Relaxed structures: P63/mmc Ru(10-10) on P-3m1 Ag2BaS2(10-11)

6 cells of Ru(10-10) on 2 of Ag2BaS2(10-11), with [0001] along [1-210]; the film is strained by +2.0% and +0.4% in the plane and −0.5% along its normal. The learned potential PET-MAD placed the film on the substrate, for up to three pairs of terminations. DFT then relaxed up to 6 Å on each side of the interface, with the rest of the substrate held and the rest of the film rigid, and the same atoms of each slab alone.

The interface (Ag28Ba14Ru60S28), relaxed in r2SCAN+rVV10:
130
Lattice="4.3526 0 0 0 16.2592 0 0 0 46.08" pbc="T T F"
S 2.175 3.649 6.633
S 4.352 11.779 6.633
Ag 4.352 2.37 6.82
Ag 2.175 10.499 6.82
Ba 4.351 5.799 6.895
Ba 2.175 13.929 6.895
S 2.174 7.981 7.262
S 4.35 16.11 7.262
Ag 2.175 1.087 8.146
Ag 4.351 9.217 8.146
Ag 2.176 3.968 9.234
Ag 0 12.098 9.234
S 4.352 5.306 10.016
S 2.175 13.436 10.016
Ba 2.174 7.499 10.344
Ba 4.35 15.628 10.344
S 2.175 1.629 10.647
S 4.352 9.759 10.647
Ag 0 2.958 11.314
Ag 2.176 11.088 11.314
Ag 0 5.7 12.715
Ag 2.176 13.83 12.715
S 2.176 7.052 13.426
S 0 15.182 13.426
Ba 2.176 1.138 13.685
Ba 0 9.268 13.685
S 0 3.354 13.943
S 2.176 11.484 13.943
Ag 2.176 4.706 14.654
Ag 0 12.835 14.654
Ag 2.176 7.448 16.055
Ag 0 15.578 16.055
S 2.176 0.67 16.766
S 0 8.8 16.766
Ba 0 2.886 17.024
Ba 2.176 11.016 17.024
S 2.176 5.102 17.283
S 0 13.232 17.283
Ag 0 6.454 17.994
Ag 2.176 14.583 17.994
Ag 2.176 1.067 19.395
Ag 0 9.196 19.395
S 0 2.418 20.106
S 2.176 10.548 20.106
Ba 2.176 4.634 20.364
Ba 0 12.764 20.364
S 0 6.85 20.623
S 2.176 14.979 20.623
Ag 0 0.072 21.334
Ag 2.176 8.201 21.334
Ag 0 2.814 22.735
Ag 2.176 10.944 22.735
S 2.16 4.16 23.392
S 0.018 12.288 23.392
Ba 4.313 6.34 23.893
Ba 2.219 14.468 23.896
S 0.048 0.415 23.992
S 2.13 8.546 23.991
Ag 2.223 1.671 24.237
Ag 4.307 9.801 24.245
Ag 2.728 4.007 25.802
Ag 3.819 12.139 25.806
S 3.613 6.079 27.015
S 2.944 14.213 27.017
Ba 0.832 0.157 27.177
Ba 1.373 8.282 27.177
S 3.083 2.369 27.651
S 3.479 10.495 27.651
Ag 0.902 4.121 27.873
Ag 1.304 12.255 27.87
Ru 3.304 6.416 29.549
Ru 3.253 14.546 29.549
Ru 3.197 1.029 29.665
Ru 3.168 3.684 29.655
Ru 3.359 9.158 29.665
Ru 3.39 11.813 29.654
Ru 1.041 2.347 30.381
Ru 1.114 5.092 30.4
Ru 1.137 7.759 30.379
Ru 1.164 10.477 30.38
Ru 1.092 13.221 30.399
Ru 1.069 15.888 30.379
Ru 3.261 2.373 31.87
Ru 3.287 5.095 31.869
Ru 3.299 7.769 31.858
Ru 3.297 10.502 31.869
Ru 3.272 13.225 31.868
Ru 3.26 15.898 31.858
Ru 1.08 1.01 32.624
Ru 1.071 3.73 32.623
Ru 1.111 6.436 32.637
Ru 1.127 9.139 32.623
Ru 1.135 11.859 32.623
Ru 1.095 14.565 32.637
Ru 3.265 1.012 34.21
Ru 3.271 3.724 34.206
Ru 3.279 6.432 34.217
Ru 3.294 9.142 34.21
Ru 3.289 11.853 34.206
Ru 3.28 14.561 34.217
Ru 1.103 2.368 34.95
Ru 1.103 5.078 34.95
Ru 1.103 7.788 34.95
Ru 1.103 10.498 34.95
Ru 1.103 13.207 34.95
Ru 1.103 15.917 34.95
Ru 3.279 2.366 36.536
Ru 3.279 5.076 36.536
Ru 3.279 7.786 36.536
Ru 3.279 10.496 36.536
Ru 3.279 13.206 36.536
Ru 3.279 15.916 36.536
Ru 1.108 1.011 37.297
Ru 1.108 3.721 37.297
Ru 1.108 6.431 37.297
Ru 1.108 9.141 37.297
Ru 1.108 11.851 37.297
Ru 1.108 14.56 37.297
Ru 3.281 1.01 38.816
Ru 3.281 3.72 38.816
Ru 3.281 6.43 38.816
Ru 3.281 9.14 38.816
Ru 3.281 11.85 38.816
Ru 3.281 14.56 38.816
Ru 1.1 2.365 39.455
Ru 1.1 5.075 39.455
Ru 1.1 7.785 39.455
Ru 1.1 10.495 39.455
Ru 1.1 13.205 39.455
Ru 1.1 15.915 39.455

The strained slab of P63/mmc Ru(10-10) alone (Ru60), relaxed in r2SCAN+rVV10:
60
Lattice="4.3526 0 0 0 16.2592 0 0 0 23.04" pbc="T T F"
Ru 3.282 1.003 6.628
Ru 3.282 3.713 6.628
Ru 3.282 6.423 6.628
Ru 3.282 9.133 6.628
Ru 3.282 11.843 6.628
Ru 3.282 14.553 6.628
Ru 1.107 2.358 7.286
Ru 1.107 5.068 7.286
Ru 1.107 7.778 7.286
Ru 1.107 10.488 7.286
Ru 1.107 13.198 7.286
Ru 1.107 15.908 7.286
Ru 3.284 2.358 8.823
Ru 3.284 5.068 8.823
Ru 3.284 7.778 8.823
Ru 3.284 10.488 8.823
Ru 3.284 13.197 8.823
Ru 3.284 15.907 8.823
Ru 1.106 1.003 9.563
Ru 1.106 3.713 9.563
Ru 1.106 6.423 9.563
Ru 1.106 9.133 9.563
Ru 1.106 11.843 9.563
Ru 1.106 14.553 9.563
Ru 3.283 1.003 11.152
Ru 3.283 3.713 11.152
Ru 3.283 6.423 11.152
Ru 3.283 9.133 11.152
Ru 3.283 11.842 11.152
Ru 3.283 14.552 11.152
Ru 1.106 2.358 11.888
Ru 1.106 5.068 11.888
Ru 1.106 7.778 11.888
Ru 1.106 10.488 11.888
Ru 1.106 13.198 11.888
Ru 1.106 15.908 11.888
Ru 3.282 2.357 13.474
Ru 3.282 5.067 13.474
Ru 3.282 7.777 13.474
Ru 3.282 10.487 13.474
Ru 3.282 13.196 13.474
Ru 3.282 15.906 13.474
Ru 1.111 1.002 14.235
Ru 1.111 3.711 14.235
Ru 1.111 6.421 14.235
Ru 1.111 9.131 14.235
Ru 1.111 11.841 14.235
Ru 1.111 14.551 14.235
Ru 3.284 1.001 15.754
Ru 3.284 3.711 15.754
Ru 3.284 6.421 15.754
Ru 3.284 9.131 15.754
Ru 3.284 11.841 15.754
Ru 3.284 14.55 15.754
Ru 1.103 2.356 16.393
Ru 1.103 5.066 16.393
Ru 1.103 7.776 16.393
Ru 1.103 10.486 16.393
Ru 1.103 13.195 16.393
Ru 1.103 15.905 16.393
